Relaxed structures: Mo(110) on HfO2(210) (polar orthorhombic hafnia structure)

The metal film is strained to fit the substrate, and the learned potential PET-MAD placed it. DFT then relaxed the substrate's upper half and the film's two nearest planes, with the rest of the film rigid.

The substrate's slab alone (32 Hf and 64 O atoms), relaxed in r2SCAN+rVV10:
96
Lattice="0 -10.0897 0 11.3171 -5.0449 0 0 0 28.1712" pbc="T T F"
O 10.199 -14.251 5.508
O 10.199 -9.206 5.508
O 4.4 -8.933 5.5
O 4.4 -3.888 5.5
Hf 5.941 -9.956 6.146
Hf 5.941 -4.911 6.146
O 7.528 -8.741 6.277
Hf 0.212 -8.022 6.303
O 7.528 -3.696 6.277
Hf 0.212 -2.978 6.303
O 7.642 -11.219 6.505
O 1.828 -9.152 6.467
O 7.642 -6.174 6.505
O 1.828 -4.107 6.467
O 1.839 -6.641 6.583
O 1.839 -1.596 6.583
O 5.185 -11.697 6.861
Hf 3.475 -7.803 6.874
O 5.185 -6.652 6.861
Hf 3.475 -2.758 6.874
Hf 9.126 -9.978 7.008
Hf 9.126 -4.933 7.008
O 10.366 -11.705 7.223
O 10.366 -6.66 7.223
Hf 7.016 -12.53 7.928
Hf 7.016 -7.485 7.928
O 11.048 -14.156 8.012
O 5.681 -9.193 7.959
O 11.048 -9.111 8.012
O 5.681 -4.148 7.959
Hf 1.586 -10.247 8.193
Hf 1.586 -5.202 8.193
O 3.173 -8.876 8.583
O 3.173 -3.831 8.583
O 8.513 -13.867 8.686
O 8.513 -8.822 8.686
O 3.252 -11.385 8.79
O 3.252 -6.34 8.79
O 8.553 -11.365 8.994
O 8.553 -6.32 8.994
Hf 10.24 -12.608 9.221
Hf 10.24 -7.563 9.221
O 0.805 -6.847 9.258
O 0.805 -1.802 9.258
O 5.848 -11.919 9.529
Hf 4.739 -10.086 9.523
O 5.848 -6.874 9.529
Hf 4.739 -5.041 9.523
O 1.339 -9.371 10.227
O 1.339 -4.326 10.227
Hf 2.493 -7.629 10.269
Hf 2.493 -2.584 10.269
Hf 8.379 -10.014 10.544
O 6.462 -9.358 10.54
Hf 8.379 -4.969 10.544
O 6.462 -4.313 10.54
O 10.041 -13.845 10.828
O 10.041 -8.8 10.828
O 4.003 -8.882 11.026
O 4.003 -3.837 11.026
O 10.063 -11.302 11.115
O 10.063 -6.257 11.115
O 4.078 -11.418 11.227
O 4.078 -6.373 11.227
Hf 5.686 -7.708 11.606
Hf 5.686 -2.663 11.606
O 7.538 -11.589 11.771
O 1.571 -6.665 11.828
O 7.538 -6.544 11.771
O 1.571 -1.62 11.828
Hf 0.246 -9.993 11.896
Hf 0.246 -4.949 11.896
O 8.203 -9.124 12.557
O 8.203 -4.079 12.557
Hf 9.445 -12.461 12.795
Hf 9.445 -7.416 12.795
Hf 3.793 -10.324 12.918
O 2.067 -9.167 12.906
Hf 3.793 -5.279 12.918
O 2.067 -4.122 12.906
O 5.417 -9.144 13.217
O 5.417 -4.099 13.217
O 10.926 -13.717 13.306
O 5.443 -11.655 13.33
O 10.926 -8.672 13.306
O 5.443 -6.61 13.33
O 11.06 -11.24 13.53
Hf 7.051 -10.507 13.467
O 11.06 -6.195 13.53
Hf 7.051 -5.462 13.467
Hf 1.321 -7.423 13.642
Hf 1.321 -2.378 13.642
O 8.384 -11.674 14.286
O 8.384 -6.629 14.286
O 2.856 -6.399 14.293
O 2.856 -1.354 14.293

The strained film alone (60 Mo atoms), relaxed in r2SCAN+rVV10:
60
Lattice="0 -10.0897 0 11.3171 -5.0449 0 0 0 28.1712" pbc="T T F"
Mo 5.933 -12.685 16.709
Mo 10.46 -12.685 16.709
Mo 3.669 -11.004 16.709
Mo 8.196 -11.004 16.709
Mo 1.406 -9.322 16.709
Mo 5.933 -9.322 16.709
Mo 10.46 -9.322 16.709
Mo 3.669 -7.64 16.709
Mo 8.196 -7.64 16.709
Mo 1.406 -5.959 16.709
Mo 5.933 -5.959 16.709
Mo 10.46 -5.959 16.709
Mo 3.669 -4.277 16.709
Mo 8.196 -4.277 16.709
Mo 1.406 -2.596 16.709
Mo 10.461 -14.367 18.746
Mo 8.198 -12.685 18.746
Mo 5.934 -11.004 18.746
Mo 10.461 -11.004 18.746
Mo 3.671 -9.322 18.746
Mo 8.198 -9.322 18.746
Mo 1.407 -7.64 18.746
Mo 5.934 -7.64 18.746
Mo 10.461 -7.64 18.746
Mo 3.671 -5.959 18.746
Mo 8.198 -5.959 18.746
Mo 1.407 -4.277 18.746
Mo 5.934 -4.277 18.746
Mo 3.671 -2.596 18.746
Mo 1.407 -0.914 18.746
Mo 5.933 -12.684 20.934
Mo 10.46 -12.684 20.934
Mo 3.67 -11.002 20.934
Mo 8.197 -11.002 20.934
Mo 1.407 -9.321 20.934
Mo 5.933 -9.321 20.934
Mo 10.46 -9.321 20.934
Mo 3.67 -7.639 20.934
Mo 8.197 -7.639 20.934
Mo 1.407 -5.958 20.934
Mo 5.933 -5.958 20.934
Mo 10.46 -5.958 20.934
Mo 3.67 -4.276 20.934
Mo 8.197 -4.276 20.934
Mo 1.407 -2.594 20.934
Mo 10.46 -14.366 23.157
Mo 8.197 -12.684 23.157
Mo 5.933 -11.002 23.157
Mo 10.46 -11.002 23.157
Mo 3.67 -9.321 23.157
Mo 8.197 -9.321 23.157
Mo 1.407 -7.639 23.157
Mo 5.933 -7.639 23.157
Mo 10.46 -7.639 23.157
Mo 3.67 -5.958 23.157
Mo 8.197 -5.958 23.157
Mo 1.407 -4.276 23.157
Mo 5.933 -4.276 23.157
Mo 3.67 -2.594 23.157
Mo 1.407 -0.913 23.157
